Relaxed structures from a DFT study of interstitial H near the interface of Al2O3 on 4H-SiC(0001)

They can include metastable forms and reference structures, such as a clean host or a free molecule. Learned potentials proposed many of the starting structures, and made any amorphous part.

A periodic cell (Al50C75H5O81Si75, net moment 1 μB), relaxed in r2SCAN:
286
Lattice="11.0974 0 0 -0.4268 11.0892 0 0.2194 0.2714 24.2736" pbc="T T T"
C 8.171 0.784 0.125
C 10.32 3.066 0.222
C 7.308 3.734 0.214
C 4.275 4.426 0.176
C 6.478 6.644 0.225
C 0.431 8.194 0.208
C 5.579 9.616 0.181
C 0.051 0.077 0.296
C 5.168 1.504 0.316
C 3.423 7.5 0.28
C 8.671 8.901 0.262
C 2.581 10.463 0.287
C 2.207 2.323 0.378
C 1.286 5.222 0.375
C 9.453 5.967 0.427
Si 6.478 0.253 0.805
Si 8.6 2.508 0.793
Si 5.601 3.258 0.843
Si 4.733 6.177 0.767
Si 6.885 8.388 0.792
Si 0.452 1.827 0.886
Si 7.724 5.437 0.904
Si 1.697 7.003 0.868
Si 3.917 9.194 0.903
Si 0.866 9.884 0.886
Si 8.993 10.67 0.858
Si 3.485 1.06 0.984
Si 2.631 4.043 1.002
Si 9.908 7.686 0.989
Si 10.698 4.728 1.052
C 6.464 0.286 2.726
C 8.595 2.511 2.727
C 4.73 6.215 2.708
C 6.901 8.428 2.715
C 3.468 1.048 2.828
C 0.486 1.793 2.78
C 5.597 3.259 2.751
C 2.613 4.015 2.848
C 7.727 5.461 2.79
C 1.745 6.957 2.776
C 9.876 7.696 2.844
C 3.885 9.194 2.778
C 0.909 9.915 2.778
C 9.018 10.657 2.757
C 10.713 4.731 2.883
Si 1.751 0.548 3.42
Si 9.864 1.293 3.396
Si 6.887 2.018 3.367
Si 3.908 2.78 3.436
Si 8.991 4.225 3.434
Si 6.013 4.986 3.39
Si 3.042 5.75 3.417
Si 8.155 7.194 3.409
Si 5.181 7.937 3.361
Si 2.182 8.681 3.413
Si 10.294 9.431 3.42
Si 7.311 10.152 3.379
Si 4.339 10.9 3.414
Si 0.905 3.502 3.463
Si 0.055 6.468 3.463
C 1.757 0.548 5.309
C 9.867 1.294 5.298
C 6.879 2.023 5.277
C 3.899 2.771 5.32
C 0.909 3.503 5.338
C 9.004 4.238 5.321
C 6.017 4.989 5.29
C 3.042 5.735 5.312
C 0.055 6.465 5.339
C 8.155 7.203 5.303
C 5.174 7.941 5.273
C 2.186 8.68 5.307
C 10.296 9.431 5.308
C 7.307 10.155 5.282
C 4.324 10.899 5.302
Si 6.457 0.298 5.917
Si 3.467 1.041 5.93
Si 0.478 1.776 5.941
Si 8.578 2.515 5.931
Si 5.611 3.264 5.923
Si 2.619 4.005 5.942
Si 7.726 5.48 5.928
Si 4.749 6.224 5.929
Si 1.762 6.958 5.95
Si 9.864 7.703 5.933
Si 6.876 8.435 5.923
Si 3.897 9.172 5.926
Si 0.907 9.911 5.936
Si 9.01 10.657 5.923
Si 10.717 4.735 5.95
C 6.448 0.295 7.804
C 3.467 1.044 7.813
C 0.482 1.775 7.825
C 8.574 2.518 7.821
C 5.613 3.269 7.811
C 2.618 4.002 7.828
C 10.719 4.735 7.832
C 7.736 5.487 7.811
C 4.75 6.224 7.819
C 1.762 6.95 7.834
C 9.866 7.707 7.81
C 6.872 8.435 7.812
C 3.892 9.174 7.822
C 0.911 9.904 7.821
C 9.008 10.659 7.809
Si 8.142 0.789 8.445
Si 5.179 1.54 8.431
Si 10.285 3.001 8.445
Si 4.33 4.496 8.447
Si 8.579 8.932 8.446
Si 10.725 11.132 8.442
Si 2.194 2.276 8.453
Si 7.314 3.777 8.461
Si 1.332 5.224 8.466
Si 9.441 5.987 8.451
Si 6.461 6.709 8.463
Si 3.468 7.45 8.462
Si 0.476 8.178 8.458
Si 5.598 9.662 8.466
Si 2.613 10.413 8.458
C 8.12 0.783 10.34
C 5.179 1.553 10.304
C 10.273 2.989 10.327
C 4.33 4.49 10.343
C 9.457 6.004 10.322
C 8.574 8.939 10.325
C 10.729 11.119 10.325
C 2.2 2.282 10.365
C 7.323 3.799 10.378
C 1.331 5.208 10.371
C 6.467 6.705 10.351
C 3.458 7.445 10.362
C 0.484 8.166 10.354
C 5.587 9.656 10.373
C 2.612 10.425 10.364
Si 0.476 1.764 10.912
Si 8.555 2.505 10.904
Si 5.622 3.269 10.932
Si 10.692 4.731 10.949
Si 8.998 10.658 10.915
Si 6.406 0.297 10.988
Si 3.491 1.068 10.966
Si 2.627 4.006 10.956
Si 7.788 5.542 11.042
Si 4.765 6.221 10.957
Si 1.753 6.923 10.974
Si 9.858 7.725 10.971
Si 6.875 8.424 11.007
Si 3.879 9.167 10.967
Si 0.908 9.886 10.96
H 0.505 1.715 12.387
H 4.731 6.192 12.449
O 10.584 4.683 12.533
O 9.072 10.741 12.55
O 6.182 0.349 12.62
O 3.636 1.158 12.645
O 8.43 2.444 12.565
O 5.607 3.2 12.605
O 2.779 4.025 12.637
O 1.834 6.879 12.64
O 9.748 7.903 12.626
O 6.911 8.289 12.607
O 3.755 9.259 12.622
O 0.891 9.694 12.607
O 8.009 5.701 12.677
Al 4.249 10.836 13.485
Al 4.011 2.91 13.573
Al 8.114 7.433 13.569
Al 9.568 1.068 13.749
Al 9.35 4.138 13.662
Al 2.015 8.5 13.682
Al 10.16 9.45 13.698
Al 6.906 2.37 13.759
Al 2.548 5.444 13.928
O 10.323 2.647 14.13
O 10.476 11.137 14.415
O 7.967 1.036 14.606
O 5.144 1.963 14.648
O 7.735 3.78 14.595
O 8.696 8.918 14.626
O 2.722 10.159 14.608
O 3.925 4.402 14.745
O 2.881 7.104 14.733
O 2.022 1.697 14.843
O 0.475 8.786 14.785
O 1.237 4.594 14.93
Al 1.09 11.064 14.871
Al 0.699 2.829 15.058
O 9.748 5.263 15.05
O 5.159 10.48 15.148
O 7.606 6.832 15.244
Al 7.926 5.147 15.737
Al 6.709 11.179 15.781
Al 0.122 5.52 15.978
Al 3.828 9.629 16.074
Al 8.145 8.386 16.229
Al 4.779 1.376 16.259
Al 4.458 4.416 16.424
Al 2.844 7.179 16.492
O 10.907 2.391 16.623
O 0.978 6.906 16.634
Al 0.374 8.633 16.613
O 0.589 10.704 16.624
H 2.038 3.2 16.653
O 6.252 4.41 16.759
O 4.536 8.017 16.826
O 6.435 1.382 16.899
O 2.315 8.902 16.857
O 7.372 10.012 16.907
O 3.477 11.14 17.032
O 4.148 2.787 17.177
O 9.704 8.464 17.156
O 8.887 5.075 17.319
O 3.265 5.552 17.273
Al 0.227 0.967 17.575
O 0.334 4.721 17.638
Al 6.846 2.96 17.701
O 7.292 7.448 17.723
Al 10.028 3.582 17.755
Al 1.923 10.465 17.859
O 8.523 2.646 18.119
Al 5.629 7.783 18.21
O 1.852 1.126 18.379
Al 1.879 5.177 18.409
Al 8.645 6.483 18.366
O 9.653 11.226 18.548
Al 3.298 2.131 18.586
O 0.579 9.078 18.619
Al 7.122 10.316 18.69
O 5.542 9.486 18.892
Al 9.897 9.083 18.983
O 10.65 2.607 19.22
O 2.396 3.573 19.216
Al 9.149 1.467 19.408
O 6.158 3.465 19.365
O 9.825 7.244 19.427
O 2.69 10.015 19.358
O 4.606 1.188 19.486
O 5.36 6.463 19.52
O 7.369 0.813 19.564
O 8.183 9.299 19.617
O 1.693 6.443 19.68
Al 4.307 10.471 19.68
O 8.136 5.511 19.77
Al 1.782 8.427 19.831
Al 6.475 5.119 19.949
Al 1.024 2.837 20.109
Al 5.927 2.047 20.458
O 3.385 8.138 20.601
Al 9.436 6.287 20.927
O 10.206 9.705 20.948
O 1.524 1.365 21.041
Al 4.425 6.896 21.064
O 9.623 1.17 21.205
O 0.679 4.179 21.183
Al 1.507 5.813 21.426
Al 8.519 9.185 21.412
O 4.516 10.33 21.443
Al 11.159 0.264 21.49
O 1.367 9.09 21.521
O 4.428 2.558 21.609
O 3.423 5.473 21.602
O 11.026 6.844 21.737
O 8.285 7.395 21.718
O 7.21 2.34 21.796
O 6.448 5.147 21.787
O 5.731 7.882 21.857
O 9.253 4.689 22.018
Al 3.026 9.334 22.043
O 7.274 10.362 21.973
Al 2.99 1.441 22.127
Al 8.265 0.944 22.386
Al 7.661 3.957 22.523
Al -0.002 8.521 22.532
Al 5.757 9.6 22.49
Al 3.94 4.066 22.617
Al 6.885 6.785 22.572
Al 10.848 4.196 22.734
O 2.754 10.96 23.036
O 0.388 0.353 23.145
O 3.518 8.037 23.124
O 9.37 9.147 23.12
O 2.603 2.818 23.176
O 1.23 5.252 23.219
H 5.362 1.768 23.495
H 9.725 6.286 23.613

A periodic cell (Al50C75H5O81Si75, net moment 1 μB), relaxed in r2SCAN:
286
Lattice="11.0974 0 0 -0.4268 11.0892 0 0.2194 0.2714 24.2736" pbc="T T T"
C 8.177 0.777 0.128
C 10.324 3.059 0.2
C 7.314 3.731 0.214
C 4.284 4.428 0.167
C 6.488 6.64 0.233
C 0.436 8.192 0.218
C 5.587 9.607 0.202
C 0.056 0.041 0.286
C 5.176 1.495 0.31
C 2.231 2.307 0.321
C 3.428 7.495 0.267
C 8.67 8.887 0.27
C 2.588 10.438 0.332
C 1.291 5.212 0.367
C 9.46 5.96 0.427
Si 6.482 0.247 0.805
Si 0.471 1.81 0.823
Si 8.605 2.502 0.782
Si 5.604 3.252 0.828
Si 4.738 6.172 0.757
Si 6.889 8.381 0.807
Si 7.732 5.431 0.902
Si 1.702 6.995 0.856
Si 3.919 9.184 0.912
Si 0.881 9.87 0.91
Si 8.997 10.658 0.86
Si 3.49 1.045 0.97
Si 2.641 4.026 0.971
Si 10.706 4.717 1.04
Si 9.915 7.679 0.99
C 6.468 0.279 2.729
C 0.495 1.775 2.743
C 8.602 2.503 2.721
C 5.603 3.251 2.744
C 4.736 6.208 2.705
C 6.905 8.418 2.727
C 3.475 1.042 2.823
C 2.619 4 2.828
C 7.734 5.453 2.791
C 1.752 6.946 2.771
C 9.882 7.685 2.847
C 3.893 9.179 2.789
C 0.911 9.901 2.797
C 9.018 10.644 2.76
C 10.719 4.718 2.874
Si 1.758 0.539 3.408
Si 9.874 1.282 3.377
Si 6.893 2.011 3.357
Si 3.914 2.769 3.423
Si 0.913 3.485 3.437
Si 8.998 4.215 3.424
Si 6.018 4.978 3.38
Si 3.047 5.736 3.402
Si 8.161 7.185 3.408
Si 5.185 7.927 3.363
Si 2.188 8.669 3.414
Si 10.298 9.42 3.422
Si 7.313 10.144 3.379
Si 4.342 10.892 3.408
Si 0.063 6.457 3.454
C 1.762 0.542 5.304
C 9.876 1.286 5.286
C 6.886 2.015 5.273
C 3.906 2.763 5.312
C 0.915 3.491 5.322
C 9.011 4.23 5.315
C 6.023 4.982 5.285
C 3.047 5.725 5.304
C 0.062 6.455 5.335
C 8.162 7.196 5.303
C 5.18 7.932 5.277
C 2.192 8.67 5.31
C 10.3 9.422 5.311
C 7.311 10.147 5.284
C 4.328 10.892 5.301
Si 6.461 0.291 5.909
Si 3.473 1.035 5.919
Si 0.484 1.769 5.929
Si 8.586 2.507 5.916
Si 5.616 3.256 5.911
Si 2.624 3.996 5.927
Si 10.725 4.725 5.935
Si 7.733 5.472 5.917
Si 4.754 6.215 5.92
Si 1.769 6.949 5.941
Si 9.871 7.694 5.926
Si 6.881 8.426 5.918
Si 3.902 9.165 5.921
Si 0.913 9.905 5.928
Si 9.016 10.65 5.914
C 6.451 0.289 7.8
C 3.472 1.039 7.809
C 0.488 1.77 7.819
C 8.582 2.51 7.81
C 5.62 3.262 7.804
C 2.624 3.996 7.818
C 10.727 4.727 7.824
C 7.745 5.481 7.803
C 4.756 6.218 7.816
C 1.768 6.944 7.83
C 9.874 7.7 7.807
C 6.878 8.428 7.812
C 3.897 9.17 7.823
C 0.918 9.9 7.82
C 9.014 10.652 7.804
Si 8.146 0.781 8.429
Si 5.184 1.534 8.422
Si 2.2 2.271 8.442
Si 10.292 2.995 8.434
Si 7.324 3.771 8.44
Si 4.336 4.491 8.432
Si 9.45 5.981 8.439
Si 0.483 8.173 8.45
Si 8.585 8.924 8.435
Si 10.73 11.128 8.432
Si 1.34 5.219 8.452
Si 6.469 6.7 8.454
Si 3.474 7.445 8.454
Si 5.604 9.656 8.46
Si 2.62 10.411 8.454
C 8.12 0.775 10.324
C 5.183 1.552 10.301
C 10.278 2.986 10.324
C 4.338 4.486 10.333
C 9.469 6.001 10.315
C 6.478 6.694 10.349
C 8.579 8.931 10.317
C 10.731 11.117 10.322
C 2.203 2.283 10.359
C 7.338 3.795 10.356
C 1.34 5.206 10.36
C 3.464 7.442 10.359
C 0.491 8.166 10.352
C 5.591 9.649 10.374
C 2.619 10.43 10.369
Si 0.482 1.762 10.903
Si 8.556 2.494 10.882
Si 5.641 3.27 10.898
Si 2.633 4.007 10.941
Si 10.706 4.729 10.938
Si 4.772 6.216 10.948
Si 8.996 10.652 10.891
Si 6.407 0.291 10.98
Si 3.494 1.079 10.971
Si 7.804 5.53 11.025
Si 1.758 6.92 10.963
Si 9.865 7.723 10.964
Si 6.881 8.415 10.999
Si 3.882 9.164 10.961
Si 0.913 9.887 10.952
H 0.515 1.713 12.381
H 4.736 6.184 12.441
O 8.409 2.416 12.541
O 10.618 4.696 12.526
O 9.046 10.73 12.531
O 6.167 0.345 12.611
O 5.658 3.23 12.579
O 2.793 4.039 12.629
O 1.836 6.881 12.634
O 9.748 7.907 12.627
O 6.916 8.264 12.599
O 3.742 9.254 12.624
O 0.893 9.697 12.604
O 3.634 1.204 12.658
O 8.053 5.662 12.672
Al 4.107 3.007 13.518
Al 4.241 10.855 13.487
Al 9.313 4.226 13.618
Al 8.117 7.434 13.575
Al 2.071 8.519 13.642
Al 9.523 1.093 13.699
Al 10.1 9.478 13.664
Al 6.923 2.389 13.759
Al 2.538 5.462 13.922
O 10.262 2.68 14.083
O 10.441 11.183 14.374
O 7.954 1.05 14.596
O 5.137 2.012 14.648
O 7.734 3.805 14.582
O 8.684 8.923 14.627
O 2.723 10.184 14.589
O 3.932 4.439 14.725
O 2.871 7.127 14.723
O 0.481 8.928 14.812
Al 0.98 10.828 14.895
O 1.914 1.667 14.964
O 1.249 4.574 14.964
O 9.762 5.282 15.038
Al 0.557 2.895 15.053
O 5.163 10.508 15.144
O 7.601 6.835 15.234
Al 7.912 5.158 15.745
H 2.413 1.807 15.784
Al 6.715 11.196 15.786
Al 0.12 5.545 15.991
Al 3.829 9.663 16.077
Al 8.128 8.401 16.241
Al 4.824 1.423 16.28
Al 4.435 4.438 16.423
Al 2.836 7.218 16.487
O 10.931 2.443 16.625
O 0.963 6.949 16.588
O 6.23 4.403 16.738
Al 0.353 8.656 16.675
O 0.544 10.752 16.66
O 4.52 8.05 16.832
O 2.297 8.946 16.829
O 6.461 1.429 16.892
O 7.374 10.032 16.905
O 3.44 11.2 16.954
O 3.997 2.8 17.102
O 9.685 8.466 17.165
O 8.89 5.113 17.307
O 3.24 5.578 17.254
O 0.348 4.76 17.64
Al 0.217 1.042 17.655
Al 6.878 2.997 17.717
O 7.268 7.465 17.712
Al 10.032 3.632 17.767
Al 1.924 10.514 17.849
O 8.549 2.677 18.107
Al 5.61 7.826 18.238
O 1.879 1.168 18.367
Al 1.886 5.214 18.439
Al 8.643 6.527 18.369
O 0.578 9.097 18.613
O 9.653 11.235 18.57
Al 3.317 2.17 18.654
Al 7.122 10.335 18.702
O 5.531 9.535 18.886
Al 9.898 9.113 19.026
O 10.675 2.598 19.168
O 2.375 3.612 19.217
O 6.19 3.523 19.334
O 2.725 10.031 19.299
O 4.715 1.238 19.39
Al 9.139 1.48 19.417
O 9.84 7.264 19.426
O 7.406 0.834 19.538
O 5.356 6.503 19.537
O 8.169 9.293 19.616
O 1.701 6.5 19.672
Al 4.311 10.53 19.729
O 8.148 5.53 19.753
Al 1.808 8.469 19.829
Al 6.481 5.168 19.963
Al 0.991 2.901 20.135
Al 5.919 2.14 20.471
O 3.409 8.194 20.592
Al 9.451 6.304 20.93
O 10.183 9.72 20.945
O 1.325 1.465 21.104
O 0.623 4.281 21.136
Al 4.413 6.945 21.103
O 9.587 1.205 21.21
Al 1.498 5.879 21.438
Al 8.504 9.179 21.421
Al 11.105 0.299 21.496
O 4.544 2.75 21.532
O 1.371 9.098 21.502
O 4.563 10.328 21.468
O 3.399 5.53 21.617
O 8.27 7.392 21.685
O 7.233 2.363 21.787
O 6.466 5.172 21.791
O 11.021 6.887 21.757
O 5.743 7.89 21.885
Al 3.007 1.371 21.988
O 9.244 4.712 22.018
O 7.283 10.368 21.985
Al 3.022 9.393 22.057
Al 8.246 0.956 22.389
Al 7.659 3.971 22.522
Al -0.003 8.591 22.543
Al 5.772 9.601 22.516
Al 3.96 4.091 22.586
Al 6.898 6.791 22.581
Al 10.838 4.222 22.719
O 2.691 2.765 23.124
O 3.514 8.048 23.11
O 9.332 9.075 23.128
O 2.739 10.936 23.086
O -0.111 11.188 23.144
O 1.232 5.241 23.211
H 5.352 1.759 23.488
H 9.732 6.295 23.614

A periodic cell (Al50C75H5O81Si75, net moment 1 μB), relaxed in r2SCAN:
286
Lattice="11.0974 0 0 -0.4268 11.0892 0 0.2194 0.2714 24.2736" pbc="T T T"
C 8.181 0.782 0.111
C 10.319 3.071 0.216
C 7.307 3.735 0.209
C 4.27 4.439 0.169
C 6.477 6.644 0.229
C 0.421 8.191 0.203
C 5.581 9.613 0.196
C 2.561 10.494 0.233
C 0.062 0.084 0.252
C 5.175 1.509 0.303
C 2.211 2.333 0.336
C 3.406 7.505 0.285
C 8.669 8.898 0.263
C 1.278 5.226 0.369
C 9.449 5.965 0.427
Si 6.484 0.252 0.801
Si 8.6 2.507 0.785
Si 5.603 3.263 0.833
Si 4.733 6.178 0.772
Si 6.882 8.379 0.808
Si 0.46 1.839 0.866
Si 7.722 5.432 0.904
Si 1.688 6.999 0.879
Si 3.916 9.195 0.901
Si 0.868 9.86 0.881
Si 8.984 10.658 0.859
Si 3.487 1.07 0.963
Si 2.634 4.046 0.991
Si 9.904 7.677 0.99
Si 10.695 4.725 1.052
C 6.464 0.291 2.721
C 8.593 2.513 2.721
C 5.593 3.264 2.743
C 4.725 6.22 2.709
C 6.899 8.429 2.722
C 9.02 10.66 2.75
C 3.465 1.052 2.81
C 0.486 1.793 2.764
C 2.608 4.016 2.838
C 7.724 5.462 2.79
C 1.737 6.958 2.781
C 9.872 7.695 2.843
C 3.877 9.2 2.772
C 0.906 9.917 2.765
C 10.708 4.731 2.882
Si 1.751 0.552 3.411
Si 9.863 1.297 3.39
Si 6.886 2.023 3.364
Si 3.906 2.782 3.43
Si 8.988 4.225 3.435
Si 6.01 4.988 3.391
Si 3.038 5.749 3.419
Si 8.152 7.192 3.415
Si 5.177 7.94 3.365
Si 2.178 8.681 3.415
Si 10.291 9.428 3.42
Si 7.308 10.154 3.38
Si 4.338 10.906 3.41
Si 0.903 3.502 3.458
Si 0.049 6.466 3.468
C 1.754 0.55 5.3
C 9.865 1.298 5.29
C 6.876 2.028 5.272
C 3.896 2.773 5.313
C 0.906 3.504 5.332
C 9 4.241 5.319
C 6.013 4.993 5.287
C 3.037 5.737 5.309
C 0.05 6.467 5.339
C 8.152 7.205 5.303
C 5.17 7.946 5.271
C 2.182 8.683 5.304
C 10.294 9.434 5.304
C 7.306 10.159 5.277
C 4.322 10.904 5.295
Si 6.455 0.305 5.915
Si 3.464 1.045 5.928
Si 0.475 1.779 5.939
Si 8.574 2.52 5.931
Si 5.607 3.268 5.923
Si 2.614 4.008 5.943
Si 7.721 5.482 5.931
Si 4.744 6.227 5.929
Si 9.86 7.707 5.936
Si 6.873 8.44 5.923
Si 3.893 9.178 5.926
Si 0.904 9.916 5.936
Si 9.009 10.663 5.923
Si 10.713 4.737 5.951
Si 1.757 6.961 5.952
C 6.447 0.302 7.797
C 3.463 1.046 7.808
C 0.48 1.777 7.819
C 8.571 2.522 7.817
C 5.61 3.273 7.808
C 2.615 4.005 7.825
C 10.715 4.738 7.828
C 7.73 5.489 7.81
C 4.745 6.228 7.814
C 1.758 6.954 7.832
C 9.862 7.711 7.808
C 6.869 8.442 7.807
C 3.889 9.18 7.817
C 0.907 9.907 7.817
C 9.007 10.664 7.805
Si 8.141 0.795 8.446
Si 5.176 1.545 8.43
Si 10.283 3.004 8.444
Si 4.327 4.5 8.449
Si 8.575 8.939 8.448
Si 10.723 11.136 8.446
Si 2.191 2.278 8.453
Si 7.31 3.78 8.468
Si 1.327 5.227 8.468
Si 9.435 5.991 8.451
Si 6.455 6.716 8.46
Si 3.464 7.456 8.462
Si 0.471 8.182 8.461
Si 5.596 9.671 8.463
Si 2.608 10.416 8.459
C 8.123 0.791 10.337
C 5.175 1.558 10.298
C 10.273 2.991 10.319
C 4.327 4.495 10.34
C 9.447 6.009 10.316
C 6.458 6.717 10.339
C 8.571 8.947 10.321
C 10.729 11.121 10.328
C 2.199 2.283 10.358
C 7.319 3.802 10.385
C 1.323 5.21 10.37
C 3.455 7.453 10.356
C 0.479 8.169 10.354
C 5.586 9.671 10.363
C 2.606 10.426 10.361
Si 0.476 1.768 10.914
Si 8.56 2.51 10.915
Si 5.616 3.271 10.944
Si 10.677 4.734 10.949
Si 8.999 10.664 10.928
Si 6.411 0.309 10.984
Si 3.489 1.066 10.963
Si 2.623 4.006 10.956
Si 7.773 5.556 11.042
Si 4.761 6.227 10.954
Si 1.752 6.926 10.971
Si 9.85 7.727 10.972
Si 6.869 8.437 11.002
Si 3.883 9.176 10.967
Si 0.906 9.884 10.972
H 0.502 1.729 12.388
H 4.73 6.201 12.445
O 10.531 4.683 12.524
O 6.204 0.386 12.617
O 3.635 1.145 12.634
O 8.461 2.436 12.573
O 5.594 3.185 12.612
O 2.771 4.016 12.627
O 1.844 6.878 12.631
O 9.737 7.899 12.62
O 6.897 8.324 12.598
O 3.786 9.276 12.612
O 0.891 9.679 12.62
O 9.083 10.75 12.557
O 7.949 5.749 12.661
Al 4.276 10.845 13.494
Al 3.981 2.885 13.593
Al 8.078 7.437 13.567
Al 9.37 4.095 13.703
Al 2.005 8.482 13.702
Al 10.173 9.405 13.724
Al 9.604 1.066 13.776
Al 6.905 2.332 13.751
Al 2.545 5.458 13.91
O 10.382 2.644 14.165
O 10.505 11.099 14.42
O 7.987 1.021 14.613
O 7.729 3.762 14.573
O 8.69 8.904 14.625
O 2.71 10.142 14.589
O 5.121 1.914 14.65
O 3.906 4.41 14.723
O 2.893 7.118 14.725
O 2.046 1.719 14.798
O 1.18 4.691 14.844
O 0.46 8.644 14.792
Al 1.132 11.107 14.829
O 9.686 5.31 15.033
O 5.19 10.427 15.112
Al 0.761 2.887 15.153
O 7.542 6.844 15.231
Al 7.845 5.147 15.715
Al 6.705 11.169 15.785
Al 0.079 5.595 15.902
Al 3.846 9.644 16.055
Al 8.138 8.373 16.229
Al 4.784 1.424 16.318
Al 4.452 4.468 16.399
H 1.887 3.399 16.53
Al 2.923 7.208 16.481
O 10.828 2.338 16.624
Al 0.427 8.637 16.639
O 0.621 10.656 16.572
O 6.23 4.419 16.707
O 1.058 6.859 16.753
O 4.582 8.04 16.809
O 6.439 1.38 16.893
O 2.346 8.906 16.86
O 7.373 10.002 16.915
O 3.473 11.156 16.971
O 9.727 8.443 17.128
O 4.166 2.849 17.161
O 8.743 5.027 17.304
O 3.274 5.599 17.256
Al 0.135 0.858 17.459
O 0.142 4.791 17.537
Al 6.829 2.974 17.685
Al 9.948 3.565 17.716
O 7.309 7.441 17.723
Al 2.53 2.673 17.753
Al 1.978 10.559 17.848
O 8.492 2.593 18.058
Al 1.664 5.428 18.246
Al 5.653 7.786 18.207
O 1.739 1.194 18.258
Al 8.627 6.431 18.357
O 9.655 11.202 18.549
O 0.566 9.094 18.607
Al 7.136 10.313 18.709
Al 9.892 9.033 18.948
O 5.573 9.443 18.944
O 2.128 3.788 19.053
O 10.553 2.699 19.265
O 2.688 10.037 19.349
Al 9.16 1.473 19.388
O 6.197 3.468 19.352
O 9.825 7.205 19.401
O 5.375 6.457 19.511
O 7.486 0.782 19.58
O 8.206 9.266 19.613
O 4.787 1.027 19.681
O 1.62 6.542 19.662
O 8.137 5.498 19.79
Al 1.781 8.47 19.808
Al 4.33 10.414 19.761
Al 6.474 5.104 19.947
Al 0.979 2.895 20.072
Al 5.926 2.055 20.445
O 3.378 8.139 20.59
Al 9.427 6.279 20.919
O 1.51 1.406 21.004
Al 4.422 6.892 21.02
O 10.214 9.684 20.985
O 9.653 1.156 21.218
O 0.683 4.204 21.204
Al 1.495 5.841 21.383
Al 8.516 9.176 21.398
Al 11.189 0.27 21.451
O 1.366 9.098 21.52
O 4.492 10.226 21.539
O 4.454 2.654 21.61
O 3.396 5.5 21.58
O 11.004 6.845 21.749
O 8.276 7.389 21.717
O 7.22 2.332 21.8
O 6.443 5.131 21.792
O 5.705 7.84 21.888
Al 3.057 1.484 21.993
O 9.248 4.692 22.033
O 7.27 10.335 21.982
Al 3.015 9.304 22.057
Al 8.267 0.93 22.342
Al 7.661 3.943 22.509
Al -0.026 8.537 22.497
Al 5.769 9.557 22.511
Al 3.93 4.102 22.593
Al 6.883 6.759 22.567
Al 10.848 4.214 22.727
O 2.707 10.995 23.019
O 0.373 0.305 23.137
O 3.463 8.006 23.145
O 9.349 9.132 23.134
O 2.613 2.808 23.151
O 1.23 5.269 23.226
H 5.367 1.782 23.483
H 9.721 6.287 23.613
